Relaxed structures from a DFT study of one Pt atom on free-standing pristine graphene

They can include metastable forms and reference structures, such as a clean host or a free molecule. Learned potentials proposed many of the starting structures, and made any amorphous part.

A slab (C72Pt), relaxed in r2SCAN+rVV10:
73
Lattice="14.7285 0 0 -7.3642 12.7552 0 0 0 14" pbc="T T F"
C 11.045 3.543 5.838
C -1.228 4.96 5.827
C 11.045 4.96 5.827
C -2.457 5.669 5.822
C -0.001 5.67 5.834
C 9.817 5.669 5.843
C -2.456 7.087 5.834
C 0 7.087 5.837
C -1.228 7.796 5.84
C 6.136 0.707 5.9
C 8.589 0.709 5.877
C 11.043 0.709 5.903
C 4.906 1.416 5.921
C 7.362 1.417 5.877
C 9.815 1.419 5.872
C 12.27 1.418 5.903
C -0.001 2.836 5.892
C 2.454 2.84 5.913
C 4.907 2.835 5.896
C 7.362 2.834 5.868
C 9.817 2.834 5.85
C 12.271 2.835 5.857
C -1.229 3.545 5.851
C 1.226 3.546 5.885
C 3.682 3.546 5.89
C 6.134 3.543 5.875
C 8.589 3.542 5.852
C 1.226 4.963 5.854
C 3.681 4.962 5.873
C 6.135 4.959 5.876
C 8.589 4.959 5.854
C 2.454 5.671 5.862
C 4.907 5.668 5.881
C 7.362 5.667 5.877
C 2.455 7.087 5.87
C 4.907 7.084 5.904
C 7.362 7.084 5.911
C 9.818 7.085 5.868
C -3.683 7.794 5.863
C 1.226 7.796 5.858
C 3.681 7.794 5.903
C 6.134 7.789 5.937
C 8.589 7.793 5.915
C -3.682 9.211 5.906
C -1.227 9.211 5.865
C 1.227 9.213 5.874
C 3.683 9.213 5.931
C -2.454 9.92 5.898
C 0 9.921 5.871
C 2.453 9.922 5.905
C -2.451 11.336 5.925
C 0 11.338 5.882
C 2.451 11.338 5.905
C -1.226 12.047 5.898
C 1.225 12.047 5.884
C 3.675 12.049 5.932
C 3.684 0.71 5.975
C 13.494 0.709 5.976
C 0.001 1.423 5.972
C 2.455 1.426 5.982
C 6.133 9.204 6.002
C 8.587 9.207 5.989
C -4.905 9.921 5.983
C 4.905 9.919 5.989
C 4.9 11.34 5.998
C -3.676 12.045 5.989
C 1.229 0.735 6.062
C 7.359 9.895 6.077
C -4.887 11.328 6.068
C 6.112 12.057 6.07
C 7.345 11.329 6.239
C -6.12 12.058 6.235
Pt -6.75 11.701 8.178

A slab (C72Pt), relaxed in r2SCAN+rVV10:
73
Lattice="14.7285 0 0 -7.3642 12.7552 0 0 0 14" pbc="T T F"
C 4.918 2.848 5.843
C 3.689 3.557 5.837
C 6.145 3.557 5.847
C 1.234 4.975 5.845
C 3.689 4.975 5.833
C 2.462 5.684 5.836
C 4.917 5.684 5.844
C 2.462 7.101 5.848
C 3.692 0.724 5.885
C 6.145 0.723 5.863
C 8.598 0.722 5.896
C 2.464 1.433 5.892
C 4.919 1.433 5.858
C 7.372 1.431 5.87
C 9.828 1.431 5.923
C 2.463 2.85 5.856
C 7.372 2.849 5.864
C 0.007 2.851 5.902
C 9.827 2.85 5.902
C 12.28 2.855 5.926
C -1.221 3.56 5.902
C 1.235 3.559 5.861
C 8.6 3.557 5.878
C 11.052 3.56 5.903
C -1.22 4.978 5.876
C 6.145 4.974 5.852
C 8.599 4.973 5.878
C 11.053 4.976 5.888
C -2.448 5.685 5.881
C 0.006 5.684 5.856
C 7.371 5.681 5.873
C 9.826 5.682 5.887
C -2.449 7.102 5.881
C 0.006 7.102 5.856
C 4.916 7.099 5.867
C 7.372 7.098 5.903
C 9.827 7.099 5.902
C -3.676 7.808 5.902
C -1.221 7.81 5.871
C 1.233 7.81 5.855
C 3.688 7.809 5.868
C 6.144 7.807 5.907
C 8.6 7.804 5.925
C -3.677 9.228 5.92
C -1.221 9.227 5.875
C 1.232 9.226 5.872
C 3.687 9.226 5.907
C -2.447 9.936 5.894
C 0.006 9.935 5.872
C 2.459 9.935 5.901
C -2.445 11.352 5.887
C 0.006 11.352 5.875
C 2.456 11.351 5.922
C -3.67 12.063 5.91
C -1.219 12.061 5.871
C 1.232 12.061 5.894
C 1.241 0.723 5.967
C 11.05 0.725 5.975
C 0.004 1.437 5.972
C 12.279 1.44 5.986
C 6.147 9.221 5.978
C 8.601 9.218 5.984
C -4.899 9.934 5.969
C 4.911 9.935 5.978
C -4.894 11.355 5.975
C 3.681 12.059 5.986
C 13.505 0.749 6.06
C 7.375 9.91 6.06
C 4.893 11.343 6.062
C -6.106 12.071 6.053
C 7.39 11.343 6.225
C 6.126 12.072 6.227
Pt 6.764 11.709 8.167

A slab (C72Pt), relaxed in r2SCAN+rVV10:
73
Lattice="14.7285 0 0 -7.3642 12.7552 0 0 0 14" pbc="T T F"
C 6.136 0.699 5.848
C 8.591 0.699 5.849
C 7.363 1.408 5.841
C 7.363 2.824 5.841
C 6.135 3.534 5.848
C 8.59 3.534 5.847
C 3.683 0.697 5.9
C 11.043 0.697 5.902
C 4.91 1.407 5.865
C 9.816 1.407 5.866
C 4.91 2.825 5.865
C 9.816 2.825 5.865
C 3.683 3.535 5.9
C 11.043 3.535 5.898
C 3.683 4.953 5.894
C 6.136 4.952 5.853
C 8.59 4.952 5.852
C 11.043 4.952 5.892
C -2.461 5.663 5.912
C 2.458 5.663 5.914
C 4.91 5.661 5.868
C 7.363 5.661 5.852
C 9.815 5.661 5.866
C -2.457 7.079 5.887
C -0.001 7.074 5.911
C 2.455 7.079 5.889
C 4.909 7.078 5.87
C 7.363 7.077 5.865
C 9.817 7.078 5.868
C -3.685 7.786 5.872
C -1.23 7.785 5.89
C 1.227 7.785 5.891
C 3.682 7.786 5.875
C 6.136 7.787 5.872
C 8.59 7.786 5.871
C -3.682 9.201 5.873
C -1.228 9.201 5.871
C 1.226 9.201 5.872
C 3.68 9.201 5.876
C 6.135 9.203 5.893
C 8.592 9.203 5.892
C -4.91 9.909 5.89
C -2.455 9.91 5.869
C -0.002 9.91 5.865
C 2.452 9.91 5.871
C 4.907 9.909 5.892
C 7.363 9.913 5.915
C -4.906 11.325 5.915
C -2.454 11.327 5.868
C -0.001 11.327 5.854
C 2.451 11.327 5.87
C 4.904 11.324 5.917
C -3.682 12.035 5.894
C -1.229 12.036 5.854
C 1.226 12.036 5.855
C 3.679 12.035 5.897
C 2.457 1.403 5.968
C 12.269 1.402 5.969
C 2.457 2.83 5.968
C 12.269 2.83 5.966
C -1.249 3.549 6.048
C -1.234 4.957 5.972
C 1.232 4.956 5.973
C -0.002 5.663 5.961
C 7.363 11.325 5.966
C -6.132 12.031 5.976
C 6.129 12.031 5.977
C 1.247 0.684 6.051
C 13.479 0.683 6.053
C 1.247 3.549 6.051
C -0.001 1.387 6.219
C -0.001 2.846 6.217
Pt -0.002 2.12 8.159

A slab (C72Pt), relaxed in r2SCAN+rVV10:
73
Lattice="14.7285 0 0 -7.3642 12.7552 0 0 0 14" pbc="T T F"
C 7.009 10.882 5.833
C 5.909 11.506 5.816
C 7.349 9.814 6.745
C 4.822 11.273 6.743
C 6.099 9.134 7.075
C 4.859 9.851 7.076
C 8.595 9.222 7.196
C 3.687 12.055 7.196
C 7.375 7.08 7.434
C 6.134 7.77 7.411
C 8.597 7.805 7.376
C 3.66 9.198 7.411
C 2.442 9.928 7.433
C 2.459 11.349 7.375
C 11.109 0.692 7.5
C 9.823 7.102 7.533
C -4.957 9.968 7.5
C 1.237 12.059 7.533
C 8.623 0.717 7.568
C 9.87 1.409 7.578
C 8.617 4.963 7.62
C 7.385 5.674 7.588
C 9.836 5.679 7.612
C 4.911 7.089 7.611
C -3.692 7.827 7.569
C 3.681 7.799 7.611
C 1.219 9.234 7.588
C -3.716 9.253 7.578
C -0.012 9.945 7.621
C -0.002 11.359 7.612
C 6.155 0.73 7.728
C 7.392 1.429 7.666
C 7.393 2.843 7.694
C 9.859 2.832 7.658
C 8.627 3.544 7.661
C 11.084 3.543 7.702
C 6.157 4.973 7.701
C 11.067 4.969 7.685
C -2.447 5.697 7.728
C 4.927 5.682 7.735
C -2.46 7.117 7.666
C 2.456 7.109 7.735
C -1.236 7.826 7.694
C 1.226 7.82 7.701
C -1.246 9.244 7.661
C -2.479 9.955 7.658
C -2.476 11.372 7.702
C -1.232 12.069 7.685
C 4.933 1.44 7.844
C 12.349 1.386 7.788
C 12.315 2.829 7.805
C 6.164 3.557 7.758
C -1.222 4.993 7.844
C 3.7 4.989 7.85
C 2.469 5.7 7.85
C -0.004 7.117 7.758
C -4.976 11.389 7.788
C -3.71 12.081 7.805
C 3.7 0.739 7.922
C 4.936 2.857 7.854
C -1.212 3.574 7.922
C 3.71 3.578 7.918
C 1.242 5.003 7.918
C 0.004 5.704 7.854
C 2.486 2.886 8.018
C 1.255 3.597 8.018
Pt 6.683 11.578 8.033
C 13.578 0.741 8.132
C 2.494 1.471 8.055
C 0.025 2.897 8.055
C -6.149 12.131 8.131
C 1.278 0.785 8.184
C 0.039 1.5 8.184

A slab (C72Pt), relaxed in r2SCAN+rVV10:
73
Lattice="14.7285 0 0 -7.3642 12.7552 0 0 0 14" pbc="T T F"
C 6.924 10.605 5.802
C 5.71 11.306 5.798
Pt 7.214 12.497 5.772
C 7.258 9.661 6.761
C 4.732 11.118 6.763
C 13.621 0.991 6.99
C -5.947 12.297 6.983
C 8.569 9.179 7.149
C 11.088 0.698 7.231
C -4.94 9.955 7.228
C 3.66 12.01 7.154
C 12.33 1.473 7.253
C 6.068 9.074 7.269
C 4.822 9.794 7.272
C -4.888 11.418 7.253
C 1.347 0.85 7.448
C 0.064 1.588 7.445
C 9.873 1.408 7.52
C 8.586 7.803 7.521
C -3.719 9.256 7.518
C 2.461 11.338 7.528
C 12.305 2.862 7.629
C -3.698 7.833 7.65
C -3.675 12.089 7.637
C 8.63 0.715 7.655
C 9.857 2.834 7.669
C 11.071 3.56 7.709
C 7.367 7.076 7.717
C 9.818 7.108 7.663
C 6.119 7.748 7.728
C 3.649 9.174 7.732
C 2.443 9.919 7.724
C -2.476 9.955 7.672
C -2.453 11.369 7.718
C 1.244 12.058 7.671
C 3.719 0.746 7.836
C 7.405 1.428 7.823
C 2.521 1.498 7.845
C 0.036 2.933 7.835
C 8.63 3.543 7.811
C -1.214 3.594 7.825
C 8.617 4.962 7.831
C 11.058 4.982 7.794
C 9.83 5.687 7.773
C -2.468 7.128 7.817
C -1.249 9.246 7.813
C -0.014 9.944 7.837
C 0.008 11.357 7.783
C -1.216 12.068 7.805
C 6.172 0.729 7.874
C 7.399 2.841 7.892
C -2.456 5.71 7.864
C 7.386 5.672 7.892
C -1.241 7.829 7.889
C 1.217 9.233 7.897
C 4.949 1.44 7.966
C 6.176 3.551 8.041
C -1.229 5.006 7.956
C 6.164 4.97 8.049
C -0.014 7.124 8.038
C 4.909 7.079 8.009
C 3.674 7.792 8.011
C 2.493 2.892 8.075
C 4.946 2.851 8.089
C 1.257 3.605 8.071
C -0.005 5.709 8.082
C 4.931 5.678 8.141
C 2.45 7.11 8.141
C 1.22 7.824 8.05
C 3.716 3.574 8.177
C 1.235 5.005 8.173
C 3.7 4.986 8.228
C 2.466 5.698 8.227
